Relaxed structures: NaLiMgS2

In NaLiMgS2, every S atom was replaced by Se or Te. Each began in the structure of NaLiMgS2, and the atoms and the lattice relaxed within its symmetry.

NaLiMgS2 (P3m1), relaxed in r2SCAN (VASP):
{"group": "P3m1", "cell": {"a": 4.049, "c": 6.807}, "sites": [["Li", "1b", "1/3", "2/3", 0.3104], ["Mg", "1c", "2/3", "1/3", 0.5907], ["Na", "1a", 0, 0, 0.9999], ["S", "1b", "1/3", "2/3", 0.7092], ["S", "1c", "2/3", "1/3", 0.2366]]}

NaLiMgS2 (P3m1), relaxed in PBEsol (VASP):
{"group": "P3m1", "cell": {"a": 4.045, "c": 6.795}, "sites": [["Li", "1b", "1/3", "2/3", 0.3118], ["Mg", "1c", "2/3", "1/3", 0.5904], ["Na", "1a", 0, 0, 0.9986], ["S", "1b", "1/3", "2/3", 0.7101], ["S", "1c", "2/3", "1/3", 0.2359]]}

NaLiMgS2 (P3m1), relaxed in PBEsol+D3(BJ) (GPAW):
{"group": "P3m1", "cell": {"a": 4.005, "c": 6.597}, "sites": [["Li", "1b", "1/3", "2/3", 0.3105], ["Mg", "1c", "2/3", "1/3", 0.5933], ["Na", "1a", 0, 0, 0.996], ["S", "1b", "1/3", "2/3", 0.716], ["S", "1c", "2/3", "1/3", 0.2309]]}

NaLiMgS2 (P3m1), relaxed in r2SCAN+D3(BJ) (VASP):
{"group": "P3m1", "cell": {"a": 4.023, "c": 6.705}, "sites": [["Li", "1b", "1/3", "2/3", 0.3098], ["Mg", "1c", "2/3", "1/3", 0.5919], ["Na", "1a", 0, 0, 0.9987], ["S", "1b", "1/3", "2/3", 0.7121], ["S", "1c", "2/3", "1/3", 0.2343]]}

NaLiMgS2 (P3m1), relaxed in vdW-DF2 (SIESTA):
{"group": "P3m1", "cell": {"a": 4.143, "c": 6.994}, "sites": [["Li", "1b", "1/3", "2/3", 0.3071], ["Mg", "1c", "2/3", "1/3", 0.5909], ["Na", "1a", 0, 0, 0.0004], ["S", "1b", "1/3", "2/3", 0.7108], ["S", "1c", "2/3", "1/3", 0.2375]]}

NaLiMgSe2 (P3m1), relaxed in r2SCAN (VASP):
{"group": "P3m1", "cell": {"a": 4.25, "c": 7.089}, "sites": [["Li", "1b", "1/3", "2/3", 0.3143], ["Mg", "1c", "2/3", "1/3", 0.5893], ["Na", "1a", 0, 0, 0.9976], ["Se", "1b", "1/3", "2/3", 0.713], ["Se", "1c", "2/3", "1/3", 0.2325]]}

NaLiMgSe2 (P3m1), relaxed in PBEsol (VASP):
{"group": "P3m1", "cell": {"a": 4.242, "c": 7.078}, "sites": [["Li", "1b", "1/3", "2/3", 0.3152], ["Mg", "1c", "2/3", "1/3", 0.5885], ["Na", "1a", 0, 0, 0.9985], ["Se", "1b", "1/3", "2/3", 0.7137], ["Se", "1c", "2/3", "1/3", 0.2308]]}

NaLiMgSe2 (P3m1), relaxed in PBEsol+D3(BJ) (GPAW):
{"group": "P3m1", "cell": {"a": 4.192, "c": 6.856}, "sites": [["Li", "1b", "1/3", "2/3", 0.3145], ["Mg", "1c", "2/3", "1/3", 0.5911], ["Na", "1a", 0, 0, 0.9957], ["Se", "1b", "1/3", "2/3", 0.7201], ["Se", "1c", "2/3", "1/3", 0.2254]]}

NaLiMgSe2 (P3m1), relaxed in vdW-DF2 (SIESTA):
{"group": "P3m1", "cell": {"a": 4.351, "c": 7.319}, "sites": [["Li", "1b", "1/3", "2/3", 0.3103], ["Mg", "1c", "2/3", "1/3", 0.5885], ["Na", "1a", 0, 0, 0.0011], ["Se", "1b", "1/3", "2/3", 0.7136], ["Se", "1c", "2/3", "1/3", 0.2332]]}

NaLiMgTe2 (P3m1), relaxed in r2SCAN (VASP):
{"group": "P3m1", "cell": {"a": 4.605, "c": 7.649}, "sites": [["Li", "1b", "1/3", "2/3", 0.3223], ["Mg", "1c", "2/3", "1/3", 0.5852], ["Na", "1a", 0, 0, 0.998], ["Te", "1b", "1/3", "2/3", 0.7151], ["Te", "1c", "2/3", "1/3", 0.2261]]}

NaLiMgTe2 (P3m1), relaxed in PBEsol (VASP):
{"group": "P3m1", "cell": {"a": 4.583, "c": 7.576}, "sites": [["Li", "1b", "1/3", "2/3", 0.3219], ["Mg", "1c", "2/3", "1/3", 0.5854], ["Na", "1a", 0, 0, 0.9983], ["Te", "1b", "1/3", "2/3", 0.7176], ["Te", "1c", "2/3", "1/3", 0.2234]]}

NaLiMgTe2 (P3m1), relaxed in PBEsol+D3(BJ) (GPAW):
{"group": "P3m1", "cell": {"a": 4.513, "c": 7.323}, "sites": [["Li", "1b", "1/3", "2/3", 0.3217], ["Mg", "1c", "2/3", "1/3", 0.5878], ["Na", "1a", 0, 0, 0.9945], ["Te", "1b", "1/3", "2/3", 0.725], ["Te", "1c", "2/3", "1/3", 0.2177]]}

NaLiMgTe2 (P3m1), relaxed in r2SCAN+D3(BJ) (VASP):
{"group": "P3m1", "cell": {"a": 4.576, "c": 7.526}, "sites": [["Li", "1b", "1/3", "2/3", 0.3203], ["Mg", "1c", "2/3", "1/3", 0.5865], ["Na", "1a", 0, 0, 0.9988], ["Te", "1b", "1/3", "2/3", 0.718], ["Te", "1c", "2/3", "1/3", 0.2231]]}

NaLiMgTe2 (P3m1), relaxed in vdW-DF2 (SIESTA):
{"group": "P3m1", "cell": {"a": 4.703, "c": 7.892}, "sites": [["Li", "1b", "1/3", "2/3", 0.3166], ["Mg", "1c", "2/3", "1/3", 0.5847], ["Na", "1a", 0, 0, 0.0019], ["Te", "1b", "1/3", "2/3", 0.7165], ["Te", "1c", "2/3", "1/3", 0.2271]]}

NaLiMgSe2 (P3m1), held on the lattice of NaLiMgS2, relaxed in r2SCAN (VASP):
{"group": "P3m1", "cell": {"a": 4.049, "c": 6.807}, "sites": [["Li", "1b", "1/3", "2/3", 0.3166], ["Mg", "1c", "2/3", "1/3", 0.5886], ["Na", "1a", 0, 0, 0.9917], ["Se", "1b", "1/3", "2/3", 0.7244], ["Se", "1c", "2/3", "1/3", 0.2254]]}

NaLiMgSe2 (P3m1), held on the lattice of NaLiMgS2, relaxed in PBEsol (VASP):
{"group": "P3m1", "cell": {"a": 4.045, "c": 6.795}, "sites": [["Li", "1b", "1/3", "2/3", 0.3167], ["Mg", "1c", "2/3", "1/3", 0.5881], ["Na", "1a", 0, 0, 0.9917], ["Se", "1b", "1/3", "2/3", 0.7266], ["Se", "1c", "2/3", "1/3", 0.2237]]}

NaLiMgSe2 (P3m1), held on the lattice of NaLiMgS2, relaxed in PBEsol+D3(BJ) (GPAW):
{"group": "P3m1", "cell": {"a": 4.005, "c": 6.598}, "sites": [["Li", "1b", "1/3", "2/3", 0.3176], ["Mg", "1c", "2/3", "1/3", 0.5899], ["Na", "1a", 0, 0, 0.9899], ["Se", "1b", "1/3", "2/3", 0.7307], ["Se", "1c", "2/3", "1/3", 0.2185]]}

NaLiMgSe2 (P3m1), held on the lattice of NaLiMgS2, relaxed in vdW-DF2 (SIESTA):
{"group": "P3m1", "cell": {"a": 4.143, "c": 6.994}, "sites": [["Li", "1b", "1/3", "2/3", 0.309], ["Mg", "1c", "2/3", "1/3", 0.5902], ["Na", "1a", 0, 0, 0.9936], ["Se", "1b", "1/3", "2/3", 0.7263], ["Se", "1c", "2/3", "1/3", 0.2276]]}
